Relaxed structures from a DFT study of In on C's site in SiC (P63mc)

They can include metastable forms and reference structures, such as a clean host or a free molecule. Learned potentials proposed many of the starting structures, and made any amorphous part.

A periodic cell (C47InSi48, charge +1), relaxed in r2SCAN:
96
Lattice="0 0 10.0772 9.2335 5.3309 0 0 10.6619 0" pbc="T T T"
Si 0.004 5.324 0.011
Si 3.1 5.344 0.018
Si 6.162 5.333 0.013
Si 1.543 7.98 0.016
Si 4.604 8.006 0.017
Si 3.073 10.668 0.009
Si 6.145 10.67 0.018
Si 4.639 13.338 0.018
Si 7.697 13.307 0.013
C 1.609 2.704 1.785
C 7.643 8.018 1.798
C 9.227 15.915 1.781
C 0.003 5.318 1.905
C 3.095 5.345 1.898
C 6.165 5.334 1.905
C 1.538 7.988 1.903
C 4.611 8.004 1.898
C 3.068 10.668 1.903
C 6.152 10.657 1.904
C 4.637 13.332 1.901
C 7.697 13.308 1.894
Si 0.016 1.763 2.085
Si 3.089 1.794 2.51
Si 1.562 4.448 2.511
Si 4.624 4.446 2.527
Si 3.079 7.117 2.524
Si 6.151 7.115 2.508
Si 1.52 9.772 2.499
Si 4.605 9.777 2.526
Si 7.691 9.753 2.503
Si 6.16 12.428 2.523
Si 9.232 12.426 2.526
Si 7.695 15.083 2.504
In 0.05 1.795 4.373
C 4.617 4.448 4.421
C 1.609 4.561 4.412
C 6.069 7.098 4.419
C 3.072 7.154 4.414
C 7.7 9.74 4.421
C 1.505 9.792 4.416
C 4.593 9.781 4.422
C 6.162 12.397 4.413
C 9.224 12.422 4.421
C 3.166 12.454 4.415
C 7.611 14.992 4.41
Si 0.022 5.32 5.054
Si 6.136 5.314 5.054
Si 3.116 5.397 5.05
Si 1.523 7.971 5.054
Si 4.553 8.025 5.057
Si 3.062 10.691 5.052
Si 6.116 10.664 5.059
Si 7.669 13.246 5.053
Si 4.667 13.332 5.05
Si 1.863 2.898 5.205
Si 9.118 15.608 5.221
Si 7.329 8.122 5.254
C 0.005 5.326 6.933
C 6.155 5.33 6.934
C 3.098 5.353 6.936
C 1.539 7.988 6.934
C 4.604 8.009 6.94
C 3.073 10.669 6.93
C 6.147 10.664 6.938
C 4.641 13.334 6.935
C 7.694 13.304 6.937
C 1.611 2.713 7.043
C 7.652 8.013 7.04
C 9.222 15.944 7.022
Si 1.554 0.898 7.568
Si 0.02 3.568 7.579
Si 3.143 3.593 7.611
Si 1.551 6.211 7.574
Si 4.625 6.234 7.578
Si 7.675 6.204 7.589
Si 0 8.821 7.608
Si 3.064 8.893 7.575
Si 6.102 8.917 7.621
Si 7.694 11.534 7.577
Si 4.613 11.564 7.574
Si 6.171 14.212 7.576
C 1.544 11.551 9.445
C 0.006 3.559 9.452
C 3.142 3.59 9.465
C 1.55 6.209 9.467
C 4.632 6.236 9.467
C 7.691 6.215 9.455
C 0.004 8.831 9.456
C 3.068 8.889 9.466
C 6.118 8.911 9.468
C 7.694 11.535 9.466
C 4.614 11.562 9.467
C 6.177 14.218 9.466
Si 1.59 2.694 10.016
Si 7.666 8.014 10.022
Si 0.002 10.616 10.013

A periodic cell (C47InSi48, charge +1, atomic moments summing to 1.3 μB), relaxed in r2SCAN:
96
Lattice="0 0 10.0772 9.2335 5.3309 0 0 10.6619 0" pbc="T T T"
Si 0.002 5.324 0
Si 3.095 5.341 0.005
Si 6.163 5.334 0.001
Si 1.541 7.977 0.007
Si 4.601 8.005 0.007
Si 3.073 10.665 0
Si 6.141 10.672 0.006
Si 4.635 13.336 0.005
Si 7.695 13.308 0.007
C 1.607 2.704 1.776
C 7.636 8.031 1.781
C 0.002 10.592 1.782
C 4.63 2.673 1.888
C 0.001 5.319 1.894
C 3.092 5.338 1.888
C 6.167 5.337 1.895
C 1.54 7.983 1.889
C 4.607 8.004 1.889
C 3.069 10.668 1.893
C 6.145 10.668 1.889
C 7.697 13.314 1.89
Si 0.007 1.781 2.068
Si 3.085 1.79 2.494
Si 1.555 4.441 2.494
Si 4.626 4.447 2.515
Si 0 7.096 2.516
Si 3.078 7.108 2.513
Si 6.151 7.121 2.498
Si 1.53 9.761 2.498
Si 4.607 9.778 2.516
Si 7.68 9.771 2.498
Si 6.157 12.438 2.513
Si 7.704 15.092 2.498
C 4.629 4.449 4.411
C 1.576 4.498 4.405
C 0 7.092 4.412
C 3.077 7.11 4.403
C 6.087 7.113 4.408
In 9.229 7.105 4.362
C 1.57 9.71 4.408
C 4.604 9.78 4.411
C 7.656 9.83 4.408
C 3.146 12.441 4.405
C 6.157 12.436 4.403
C 7.665 15.041 4.409
Si 0 5.327 5.043
Si 6.16 5.332 5.043
Si 3.119 5.369 5.04
Si 1.55 7.941 5.042
Si 4.564 8.013 5.041
Si 3.076 10.662 5.043
Si 6.114 10.698 5.042
Si 4.67 13.343 5.04
Si 7.683 13.272 5.041
Si 1.88 2.861 5.209
Si 7.357 8.191 5.218
Si 0.001 10.271 5.218
C 0 5.327 6.922
C 3.093 5.341 6.923
C 6.159 5.332 6.923
C 1.541 7.976 6.926
C 4.6 8.004 6.926
C 3.075 10.663 6.922
C 6.14 10.672 6.926
C 4.634 13.334 6.923
C 7.694 13.308 6.926
C 1.588 2.693 7.015
C 7.641 8.026 7.027
C 0 10.599 7.027
Si 0 3.569 7.567
Si 3.138 3.587 7.598
Si 1.547 6.206 7.564
Si 4.625 6.232 7.565
Si 7.682 6.211 7.569
Si 0.001 8.816 7.604
Si 3.064 8.884 7.565
Si 6.098 8.918 7.604
Si 1.553 11.541 7.567
Si 7.688 11.537 7.565
Si 4.611 11.562 7.564
Si 6.172 14.215 7.565
C 0.003 3.558 9.44
C 3.129 3.583 9.449
C 7.693 6.217 9.442
C 1.545 11.549 9.44
C 1.548 6.205 9.456
C 4.628 6.232 9.456
C 0.003 8.827 9.454
C 3.065 8.887 9.456
C 6.108 8.914 9.454
C 7.691 11.537 9.456
C 4.61 11.563 9.456
C 6.173 14.218 9.456
Si 1.581 2.689 10.005
Si 7.656 8.019 10.008
Si 0.002 10.616 10.009

A periodic cell (C47InSi48, charge +3), relaxed in r2SCAN:
96
Lattice="0 0 10.0772 9.2335 5.3309 0 0 10.6619 0" pbc="T T T"
Si 0.002 5.33 0.008
Si 3.092 5.344 0.007
Si 6.158 5.332 0.012
Si 1.545 7.979 0.02
Si 4.6 8.003 0.018
Si 3.078 10.664 0.008
Si 6.144 10.675 0.018
Si 4.635 13.333 0.007
Si 7.691 13.309 0.02
C 1.623 2.715 1.767
C 7.649 8.03 1.796
C 0.005 10.608 1.799
C 4.633 2.675 1.895
C 0.003 5.324 1.904
C 3.094 5.34 1.895
C 6.168 5.338 1.906
C 1.541 7.99 1.905
C 4.614 8.005 1.903
C 3.072 10.669 1.904
C 6.151 10.666 1.904
C 7.699 13.32 1.904
Si 0.039 1.803 2.033
Si 3.089 1.792 2.48
Si 1.558 4.446 2.481
Si 4.628 4.449 2.515
Si 0.002 7.1 2.52
Si 3.081 7.113 2.51
Si 6.157 7.121 2.493
Si 1.532 9.77 2.495
Si 4.61 9.78 2.52
Si 7.687 9.77 2.495
Si 6.16 12.439 2.511
Si 7.705 15.099 2.494
In 9.179 7.063 4.344
C 4.628 4.449 4.416
C 1.546 4.46 4.403
C 3.074 7.117 4.408
C 6.134 7.106 4.415
C 1.541 9.769 4.416
C 4.602 9.779 4.42
C 7.691 9.777 4.416
C 3.094 12.436 4.403
C 6.158 12.429 4.408
C 9.23 12.424 4.421
C 7.682 15.085 4.417
Si 6.15 5.327 5.069
Si 3.121 5.368 5.054
Si 1.539 7.943 5.063
Si 4.561 8.018 5.06
Si 3.078 10.661 5.066
Si 6.109 10.69 5.062
Si 9.232 10.663 5.066
Si 4.668 13.347 5.054
Si 7.685 13.268 5.06
Si 1.929 2.892 5.234
Si 7.298 8.216 5.291
Si 9.224 15.533 5.299
C 3.086 5.341 6.927
C 6.153 5.329 6.937
C 1.538 7.983 6.939
C 4.602 8.001 6.937
C 3.077 10.66 6.934
C 6.144 10.667 6.938
C 9.232 10.661 6.934
C 4.629 13.328 6.927
C 7.691 13.312 6.938
C 1.554 2.674 6.986
C 7.648 8.017 7.049
C 9.229 15.938 7.055
Si 3.144 3.592 7.598
Si 1.544 6.21 7.581
Si 4.622 6.229 7.581
Si 7.668 6.203 7.599
Si 3.066 8.883 7.583
Si 6.088 8.922 7.632
Si 9.227 8.913 7.586
Si 1.56 11.53 7.586
Si 7.687 11.539 7.583
Si 4.611 11.558 7.58
Si 9.232 14.135 7.636
Si 6.167 14.214 7.581
C 0.005 3.56 9.448
C 3.123 3.58 9.443
C 1.547 11.551 9.449
C 1.546 6.21 9.466
C 4.626 6.231 9.466
C 7.691 6.217 9.46
C 0.002 8.832 9.476
C 3.067 8.887 9.469
C 6.112 8.912 9.473
C 7.691 11.54 9.469
C 4.612 11.56 9.466
C 6.171 14.218 9.467
Si 1.585 2.692 9.997
Si 7.66 8.018 10.014
Si 0.002 10.622 10.015

A periodic cell (C47InSi48, charge +3, atomic moments summing to 1.2 μB), relaxed in r2SCAN:
96
Lattice="0 0 10.0772 9.2335 5.3309 0 0 10.6619 0" pbc="T T T"
Si 3.093 5.346 0.005
Si 6.155 5.329 0
Si 1.547 7.981 0.005
Si 4.602 8 0.002
Si 6.148 10.674 0.003
Si 4.637 13.331 0.006
Si 7.691 13.31 0.004
C 1.589 2.695 1.814
C 7.647 8.02 1.81
C 9.23 15.94 1.813
C 0.002 5.324 1.894
C 3.091 5.34 1.888
C 6.162 5.333 1.894
C 1.538 7.99 1.89
C 4.611 8.004 1.885
C 3.072 10.666 1.893
C 6.15 10.661 1.888
C 4.63 13.332 1.888
C 7.697 13.315 1.887
Si 0 1.779 2.002
Si 4.621 4.444 2.512
Si 1.555 4.46 2.495
Si -0.001 7.101 2.512
Si 3.078 7.113 2.504
Si 6.137 7.11 2.489
Si 1.539 9.763 2.487
Si 4.611 9.775 2.51
Si 7.687 9.778 2.485
Si 3.099 12.444 2.494
Si 6.158 12.434 2.504
Si 7.685 15.083 2.493
In 0.032 1.774 4.361
C 4.623 4.447 4.41
C 1.582 4.516 4.403
C 3.075 7.131 4.398
C 6.095 7.099 4.403
C 1.536 9.77 4.404
C 4.601 9.778 4.409
C 7.695 9.773 4.402
C 3.144 12.442 4.403
C 6.162 12.416 4.398
C 9.229 12.425 4.41
C 7.645 15.034 4.404
Si 3.122 5.383 5.046
Si 4.55 8.022 5.048
Si 4.674 13.34 5.046
Si 7.677 13.252 5.048
Si 0.013 5.334 5.055
Si 6.14 5.317 5.056
Si 1.537 7.946 5.051
Si 3.08 10.671 5.054
Si 6.106 10.686 5.051
Si 1.927 2.904 5.213
Si 7.283 8.194 5.229
Si 9.184 15.535 5.23
C 0.004 5.331 6.925
C 3.093 5.345 6.927
C 6.154 5.328 6.926
C 1.541 7.987 6.927
C 4.606 8.003 6.926
C 3.079 10.663 6.925
C 6.149 10.666 6.926
C 4.635 13.331 6.926
C 7.694 13.31 6.927
C 1.585 2.692 7.004
C 7.673 8.006 6.991
C 9.231 15.957 7
Si 0.012 3.58 7.567
Si 3.143 3.591 7.604
Si 1.55 6.211 7.57
Si 4.623 6.229 7.571
Si 7.67 6.2 7.573
Si 0.001 8.814 7.606
Si 3.069 8.888 7.57
Si 6.099 8.918 7.602
Si 1.565 11.544 7.566
Si 7.694 11.539 7.57
Si 4.615 11.561 7.569
Si 6.169 14.213 7.571
C 0.004 3.558 9.442
C 7.692 6.217 9.444
C 1.544 11.55 9.443
C 3.122 3.578 9.461
C 1.547 6.212 9.457
C 4.627 6.229 9.457
C 0.003 8.843 9.458
C 3.071 8.888 9.456
C 6.125 8.905 9.454
C 7.694 11.54 9.456
C 4.615 11.559 9.457
C 6.17 14.217 9.457
Si 1.579 2.688 10.003
Si 7.664 8.015 10
Si 0.001 10.623 10.002
Si 0.003 5.333 10.076
Si 3.081 10.662 10.075

A periodic cell (C47InSi48, charge +2, atomic moments summing to 0.6 μB), relaxed in r2SCAN:
96
Lattice="0 0 10.0772 9.2335 5.3309 0 0 10.6619 0" pbc="T T T"
Si 0.003 5.327 0.009
Si 3.096 5.344 0.011
Si 6.159 5.332 0.013
Si 1.544 7.981 0.019
Si 4.602 8.004 0.017
Si 3.076 10.666 0.008
Si 6.145 10.673 0.018
Si 4.638 13.336 0.011
Si 7.694 13.309 0.018
C 1.622 2.714 1.772
C 7.647 8.024 1.799
C 0 10.605 1.8
C 0.003 5.321 1.904
C 3.096 5.345 1.895
C 6.167 5.337 1.906
C 1.539 7.992 1.905
C 4.612 8.006 1.9
C 3.071 10.67 1.904
C 6.152 10.663 1.904
C 4.637 13.336 1.896
C 7.699 13.317 1.9
Si 0.034 1.796 2.054
Si 3.094 1.794 2.493
Si 4.626 4.448 2.521
Si 1.562 4.45 2.494
Si 0.001 7.099 2.524
Si 3.08 7.117 2.517
Si 6.151 7.117 2.502
Si 1.527 9.774 2.5
Si 4.609 9.779 2.523
Si 7.689 9.762 2.5
Si 6.162 12.435 2.517
Si 7.7 15.093 2.504
In 0.009 1.773 4.362
C 4.621 4.446 4.418
C 1.58 4.51 4.407
C 3.067 7.135 4.411
C 6.085 7.098 4.417
C 1.52 9.784 4.419
C 4.597 9.777 4.422
C 7.696 9.752 4.42
C 3.144 12.443 4.407
C 6.164 12.411 4.41
C 9.226 12.421 4.422
C 7.644 15.035 4.417
Si 3.115 5.382 5.05
Si 0.01 5.323 5.06
Si 6.14 5.319 5.061
Si 1.527 7.958 5.06
Si 4.552 8.019 5.058
Si 3.072 10.675 5.059
Si 6.113 10.673 5.06
Si 4.672 13.335 5.05
Si 7.677 13.258 5.057
Si 1.903 2.885 5.208
Si 7.309 8.154 5.267
Si 9.168 15.579 5.265
C 0.001 5.328 6.933
C 3.091 5.346 6.93
C 6.153 5.329 6.936
C 1.537 7.985 6.938
C 4.601 8.004 6.939
C 3.075 10.664 6.933
C 6.145 10.664 6.938
C 4.635 13.33 6.93
C 7.692 13.307 6.939
C 1.582 2.691 7.007
C 7.648 8.013 7.042
C 9.224 15.939 7.044
Si 0.005 3.573 7.579
Si 3.141 3.59 7.6
Si 1.547 6.21 7.577
Si 4.622 6.231 7.579
Si 7.67 6.203 7.596
Si 3.064 8.887 7.58
Si 6.094 8.918 7.625
Si 1.556 11.543 7.577
Si 7.69 11.536 7.58
Si 4.612 11.561 7.577
Si 9.231 14.143 7.625
Si 6.168 14.212 7.579
C 0.005 3.559 9.448
C 3.133 3.585 9.449
C 1.546 11.552 9.447
C 1.548 6.21 9.466
C 4.629 6.233 9.466
C 7.691 6.216 9.459
C 0.003 8.834 9.471
C 3.067 8.888 9.468
C 6.115 8.911 9.47
C 7.693 11.538 9.468
C 4.614 11.561 9.466
C 6.174 14.218 9.467
Si 1.59 2.695 10.004
Si 7.662 8.016 10.018
Si 0.001 10.622 10.019

A periodic cell (C47InSi48, charge +2, atomic moments summing to 1.9 μB), relaxed in r2SCAN:
96
Lattice="0 0 10.0772 9.2335 5.3309 0 0 10.6619 0" pbc="T T T"
Si 0.001 5.33 0.01
Si 3.091 5.343 0.016
Si 6.157 5.331 0.011
Si 1.544 7.979 0.015
Si 4.601 8.002 0.015
Si 3.078 10.662 0.01
Si 6.143 10.674 0.015
Si 4.634 13.332 0.016
Si 7.691 13.31 0.015
C 1.585 2.692 1.827
C 7.647 8.023 1.825
C -0.001 10.608 1.826
C 4.626 2.672 1.898
C 0 5.324 1.904
C 3.088 5.336 1.898
C 6.162 5.334 1.905
C 1.538 7.984 1.897
C 4.607 8.003 1.897
C 3.071 10.665 1.904
C 6.145 10.667 1.897
C 7.695 13.316 1.898
Si 9.231 7.107 2.052
Si 4.621 4.445 2.526
Si 1.551 4.455 2.51
Si 3.077 7.108 2.522
Si 6.136 7.112 2.51
Si 1.543 9.754 2.509
Si 4.61 9.776 2.526
Si 7.679 9.787 2.509
Si 3.095 12.443 2.51
Si 6.155 12.438 2.522
Si 9.232 12.432 2.526
Si 7.689 15.085 2.51
C 4.627 4.449 4.422
C 1.578 4.508 4.415
C -0.001 7.096 4.422
C 3.078 7.11 4.413
C 6.078 7.111 4.417
In 9.232 7.11 4.403
C 1.579 9.704 4.415
C 4.606 9.779 4.422
C 7.653 9.842 4.415
C 3.155 12.439 4.415
C 6.157 12.437 4.412
C 7.658 15.036 4.417
Si 0 5.335 5.058
Si 6.153 5.33 5.059
Si 3.123 5.374 5.054
Si 1.553 7.934 5.055
Si 4.556 8.015 5.054
Si 3.082 10.659 5.058
Si 6.109 10.705 5.055
Si 4.677 13.345 5.054
Si 7.68 13.265 5.054
Si 1.914 2.881 5.207
Si 7.325 8.212 5.204
Si 0.003 10.232 5.205
C 0.001 5.33 6.934
C 3.092 5.341 6.938
C 6.157 5.331 6.935
C 1.541 7.98 6.938
C 4.602 8.003 6.938
C 3.077 10.662 6.934
C 6.142 10.671 6.938
C 4.632 13.334 6.938
C 7.693 13.311 6.938
C 1.579 2.688 7.009
C 7.655 8.019 7.008
C 0.001 10.616 7.008
Si 0.001 3.575 7.572
Si 3.135 3.587 7.61
Si 1.547 6.209 7.577
Si 4.624 6.231 7.577
Si 7.678 6.209 7.572
Si 0.001 8.821 7.609
Si 3.067 8.885 7.577
Si 6.102 8.917 7.609
Si 1.558 11.54 7.573
Si 7.689 11.54 7.577
Si 4.612 11.561 7.577
Si 6.17 14.215 7.577
C 0.002 3.558 9.453
C 3.117 3.576 9.469
C 1.545 6.209 9.467
C 4.626 6.229 9.467
C 7.694 6.218 9.452
C 0.001 8.841 9.468
C 3.068 8.887 9.467
C 6.119 8.907 9.468
C 1.543 11.549 9.453
C 7.692 11.54 9.467
C 4.611 11.56 9.466
C 6.169 14.218 9.467
Si 1.573 2.685 10.018
Si 7.66 8.017 10.017
Si 0.001 10.622 10.018

A periodic cell (C47InSi48, charge +5), relaxed in r2SCAN:
96
Lattice="0 0 10.0772 9.2335 5.3309 0 0 10.6619 0" pbc="T T T"
Si -0.001 5.343 0.005
Si 3.086 5.35 0.011
Si 6.143 5.323 0.006
Si 1.55 7.979 0.011
Si 4.597 7.994 0.01
Si 3.09 10.654 0.005
Si 6.146 10.678 0.009
Si 4.636 13.325 0.011
Si 7.682 13.31 0.012
Si 9.228 7.112 1.776
C 1.566 2.682 1.864
C 4.622 2.669 1.894
C 3.083 5.334 1.894
C 6.155 5.329 1.9
C 1.536 7.99 1.893
C 4.611 8 1.893
C 7.662 8.012 1.86
C 3.078 10.662 1.899
C 6.149 10.663 1.891
C 9.232 10.661 1.899
C 7.695 13.32 1.894
C 9.232 15.962 1.867
Si 4.613 4.441 2.516
Si 1.544 4.472 2.494
Si 3.076 7.11 2.508
Si 6.125 7.098 2.495
Si 1.56 9.751 2.492
Si 4.617 9.771 2.517
Si 7.685 9.801 2.493
Si 3.106 12.43 2.492
Si 6.154 12.436 2.508
Si 9.232 12.438 2.517
Si 7.67 15.081 2.495
In 0.028 1.747 4.176
C 4.623 4.447 4.415
C 1.542 4.463 4.406
C 3.077 7.114 4.402
C 6.136 7.102 4.408
C 1.555 9.762 4.406
C 4.608 9.775 4.416
C 7.69 9.794 4.405
C 3.091 12.43 4.405
C 6.155 12.431 4.402
C 9.231 12.429 4.417
C 7.679 15.086 4.409
Si 6.143 5.323 5.071
Si 3.125 5.371 5.055
Si 1.546 7.93 5.059
Si 4.557 8.018 5.055
Si 3.091 10.653 5.07
Si 6.104 10.698 5.058
Si 9.231 10.674 5.069
Si 4.672 13.349 5.057
Si 7.68 13.258 5.055
Si 1.946 2.905 5.238
Si 7.313 8.218 5.221
Si 9.232 15.511 5.241
C -0.001 5.335 6.935
C 3.083 5.336 6.931
C 6.151 5.327 6.936
C 1.539 7.987 6.932
C 4.609 7.997 6.929
C 3.083 10.657 6.935
C 6.15 10.665 6.931
C 4.624 13.328 6.931
C 7.692 13.318 6.931
C 1.549 2.67 6.98
C 7.686 8 6.975
C 0.001 10.648 6.982
Si -0.001 3.587 7.566
Si 3.142 3.59 7.607
Si 1.544 6.212 7.578
Si 4.619 6.227 7.577
Si 7.665 6.202 7.566
Si 0 8.812 7.607
Si 3.072 8.881 7.577
Si 6.097 8.917 7.6
Si 1.57 11.532 7.567
Si 7.689 11.543 7.578
Si 4.616 11.556 7.577
Si 6.164 14.213 7.578
C 7.691 6.217 9.45
C 0 3.556 9.451
C 3.111 3.573 9.468
C 1.542 6.212 9.461
C 4.621 6.226 9.461
C -0.001 8.847 9.468
C 3.07 8.885 9.461
C 6.122 8.902 9.462
C 1.543 11.548 9.451
C 7.691 11.543 9.462
C 4.613 11.557 9.461
C 6.164 14.215 9.462
Si 1.579 2.688 9.982
Si 7.65 8.019 9.981
Si -0.001 10.615 9.983

A periodic cell (C47InSi48, charge +4, atomic moments summing to 0.6 μB), relaxed in r2SCAN:
96
Lattice="0 0 10.0772 9.2335 5.3309 0 0 10.6619 0" pbc="T T T"
Si 0 5.334 -0.001
Si 3.088 5.346 0.003
Si 6.152 5.328 0.002
Si 1.547 7.98 0.007
Si 4.6 7.997 0.006
Si 3.082 10.659 -0.001
Si 6.146 10.675 0.005
Si 4.635 13.327 0.003
Si 7.687 13.31 0.008
C 1.596 2.699 1.803
C 7.651 8.023 1.815
C 0.001 10.612 1.817
C 4.626 2.671 1.889
C 0.001 5.325 1.895
C 3.088 5.336 1.889
C 6.162 5.333 1.898
C 1.538 7.988 1.891
C 4.612 8.002 1.891
C 3.073 10.664 1.895
C 6.149 10.664 1.89
C 7.697 13.319 1.892
Si 0.011 1.787 1.958
Si 4.621 4.444 2.508
Si 1.55 4.455 2.481
Si 0 7.102 2.51
Si 3.078 7.11 2.5
Si 6.141 7.11 2.487
Si 1.543 9.759 2.485
Si 4.612 9.775 2.51
Si 7.684 9.784 2.485
Si 3.094 12.442 2.48
Si 6.156 12.436 2.5
Si 7.689 15.089 2.487
In 9.221 7.073 4.326
C 4.627 4.448 4.409
C 1.544 4.461 4.399
C 3.076 7.113 4.397
C 6.134 7.105 4.406
C 1.552 9.759 4.403
C 4.604 9.777 4.41
C 7.687 9.792 4.403
C 3.093 12.432 4.398
C 6.155 12.431 4.397
C 9.23 12.425 4.411
C 7.681 15.083 4.407
Si 6.147 5.325 5.065
Si 3.125 5.369 5.05
Si 1.544 7.931 5.056
Si 4.556 8.02 5.052
Si 3.084 10.656 5.063
Si 6.102 10.697 5.055
Si 9.232 10.668 5.063
Si 4.671 13.349 5.051
Si 7.682 13.259 5.052
Si 1.96 2.911 5.243
Si 7.28 8.236 5.253
Si 9.232 15.492 5.266
C -0.001 5.332 6.928
C 3.085 5.338 6.924
C 6.152 5.327 6.93
C 1.54 7.983 6.93
C 4.604 7.998 6.927
C 3.08 10.659 6.929
C 6.146 10.667 6.929
C 4.627 13.328 6.925
C 7.691 13.313 6.928
C 1.554 2.673 6.984
C 7.668 8.008 7.002
C 9.232 15.959 7.008
Si 3.146 3.592 7.603
Si 1.544 6.21 7.575
Si 4.621 6.228 7.575
Si 7.665 6.201 7.579
Si 0 8.805 7.616
Si 3.068 8.883 7.575
Si 6.09 8.921 7.611
Si 9.231 8.917 7.574
Si 1.567 11.53 7.575
Si 7.689 11.54 7.575
Si 4.613 11.557 7.574
Si 6.166 14.213 7.575
C 0.002 3.558 9.443
C 7.691 6.216 9.447
C 1.545 11.548 9.444
C 3.115 3.575 9.453
C 1.544 6.211 9.458
C 4.623 6.227 9.459
C 0 8.842 9.464
C 3.07 8.885 9.459
C 6.121 8.905 9.46
C 7.692 11.541 9.459
C 4.613 11.557 9.458
C 6.166 14.216 9.459
Si 1.577 2.687 9.992
Si 7.66 8.016 9.998
Si 0 10.622 9.999

A periodic cell (C47InSi48, charge +5), relaxed in r2SCAN:
96
Lattice="0 0 10.0772 9.2335 5.3309 0 0 10.6619 0" pbc="T T T"
Si 0.001 5.348 0.008
Si 6.142 5.327 0.006
Si 3.086 5.353 0.01
Si 1.553 7.983 0.015
Si 4.599 7.999 0.01
Si 3.091 10.659 0.006
Si 6.147 10.684 0.009
Si 4.635 13.33 0.009
Si 7.681 13.314 0.015
Si 0.006 1.816 1.744
C 1.578 2.695 1.853
C 4.623 2.675 1.893
C 0 5.336 1.899
C 3.084 5.34 1.893
C 6.155 5.335 1.9
C 1.538 7.996 1.896
C 4.612 8.007 1.893
C 7.662 8.021 1.859
C 0 10.654 1.886
C 3.079 10.667 1.9
C 6.151 10.669 1.892
C 7.697 13.325 1.897
Si 4.612 4.446 2.518
Si 1.544 4.477 2.498
Si 0 7.112 2.519
Si 3.08 7.113 2.51
Si 6.125 7.105 2.494
Si 1.565 9.756 2.494
Si 4.619 9.778 2.519
Si 7.688 9.807 2.497
Si 3.106 12.436 2.494
Si 6.153 12.441 2.509
Si 7.668 15.085 2.494
In 9.197 6.931 4.127
C 7.684 4.436 4.413
C 1.544 4.469 4.406
C 4.623 4.453 4.416
C 0 7.103 4.419
C 3.085 7.117 4.404
C 6.146 7.109 4.408
C 1.557 9.766 4.41
C 4.61 9.782 4.417
C 7.689 9.805 4.406
C 3.086 12.436 4.404
C 6.15 12.439 4.403
Si 4.659 2.692 5.056
Si 0.001 5.343 5.068
Si 6.139 5.33 5.074
Si 3.119 5.367 5.055
Si 1.554 7.926 5.06
Si 4.565 8.025 5.057
Si 3.094 10.662 5.072
Si 6.109 10.703 5.058
Si 7.678 13.254 5.058
Si 1.873 2.874 5.203
Si 7.344 8.221 5.213
Si 0.006 10.118 5.284
C 4.623 2.67 6.93
C 0.001 5.338 6.936
C 3.083 5.341 6.93
C 6.149 5.33 6.938
C 1.54 7.993 6.936
C 4.61 8.002 6.931
C 3.084 10.662 6.937
C 6.15 10.671 6.931
C 7.693 13.323 6.934
C 1.545 2.671 6.969
C 7.687 8.004 6.974
C 0.001 10.647 7
Si 0.001 3.587 7.564
Si 3.136 3.591 7.593
Si 1.545 6.214 7.579
Si 4.617 6.231 7.577
Si 7.663 6.207 7.566
Si 0.001 8.811 7.624
Si 3.075 8.887 7.579
Si 6.1 8.922 7.596
Si 1.572 11.539 7.567
Si 7.69 11.545 7.579
Si 4.617 11.562 7.578
Si 6.161 14.216 7.578
C 1.545 0.894 9.453
C 0.002 3.561 9.451
C 3.114 3.58 9.457
C 1.543 6.218 9.462
C 4.621 6.231 9.462
C 7.691 6.223 9.451
C 0.001 8.855 9.482
C 3.071 8.889 9.463
C 6.122 8.909 9.46
C 7.693 11.548 9.463
C 4.614 11.562 9.462
C 6.165 14.219 9.463
Si 1.589 2.699 9.978
Si 7.647 8.027 9.979
Si 0 10.628 9.984

A periodic cell (C47InSi48, charge +5), relaxed in r2SCAN:
96
Lattice="0 0 10.0772 9.2335 5.3309 0 0 10.6619 0" pbc="T T T"
Si 0.001 5.342 -0.001
Si 3.086 5.348 0.006
Si 6.147 5.325 0
Si 1.551 7.981 0.005
Si 4.6 7.994 0.006
Si 3.089 10.656 -0.001
Si 6.149 10.679 0.005
Si 4.636 13.325 0.005
Si 7.684 13.313 0.006
Si 0.003 1.778 1.903
C 1.57 2.683 1.857
C 4.624 2.67 1.888
C 0.002 5.33 1.895
C 3.086 5.334 1.888
C 6.158 5.331 1.897
C 1.539 7.99 1.887
C 4.613 8.001 1.889
C 7.668 8.012 1.86
C 0.001 10.63 1.86
C 3.078 10.662 1.895
C 6.151 10.663 1.887
C 7.697 13.32 1.889
Si 4.616 4.442 2.51
Si 1.548 4.469 2.488
Si 0 7.108 2.51
Si 3.078 7.109 2.499
Si 6.128 7.102 2.488
Si 1.558 9.752 2.486
Si 4.617 9.773 2.51
Si 7.687 9.8 2.486
Si 3.105 12.432 2.487
Si 6.156 12.437 2.499
Si 7.676 15.082 2.488
In 9.222 7.093 4.33
C 4.625 4.447 4.41
C 1.545 4.467 4.399
C -0.001 7.1 4.411
C 3.078 7.113 4.395
C 6.133 7.102 4.402
C 1.561 9.756 4.399
C 4.61 9.776 4.411
C 7.69 9.801 4.399
C 3.101 12.43 4.399
C 6.157 12.434 4.395
C 7.679 15.085 4.402
Si 4.551 8.019 5.05
Si 7.681 13.257 5.05
Si 0.001 5.346 5.066
Si 6.144 5.323 5.068
Si 3.128 5.373 5.05
Si 1.551 7.927 5.053
Si 3.092 10.654 5.065
Si 6.102 10.706 5.053
Si 4.677 13.349 5.051
Si 1.974 2.917 5.23
Si 7.257 8.254 5.232
Si 0.004 10.146 5.235
C 0.002 5.337 6.929
C 3.085 5.338 6.926
C 6.151 5.327 6.93
C 1.542 7.989 6.927
C 4.609 7.998 6.925
C 3.084 10.659 6.929
C 6.151 10.667 6.927
C 4.626 13.328 6.926
C 7.693 13.319 6.925
C 1.547 2.669 6.968
C 7.689 8.001 6.97
C 0.002 10.654 6.97
Si 0.002 3.592 7.567
Si 3.145 3.591 7.605
Si 1.545 6.214 7.575
Si 4.621 6.227 7.575
Si 7.663 6.2 7.567
Si 0.002 8.812 7.606
Si 3.072 8.884 7.575
Si 6.095 8.921 7.605
Si 1.574 11.531 7.567
Si 7.692 11.544 7.575
Si 4.616 11.556 7.575
Si 6.165 14.214 7.575
C 0.003 3.558 9.447
C 7.694 6.218 9.446
C 1.544 11.549 9.447
C 3.107 3.57 9.464
C 1.544 6.214 9.457
C 4.622 6.226 9.458
C 0.001 8.854 9.464
C 3.073 8.885 9.457
C 6.13 8.9 9.464
C 7.693 11.545 9.457
C 4.615 11.556 9.457
C 6.164 14.216 9.458
Si 1.573 2.684 9.991
Si 7.664 8.015 9.992
Si 0.001 10.625 9.991
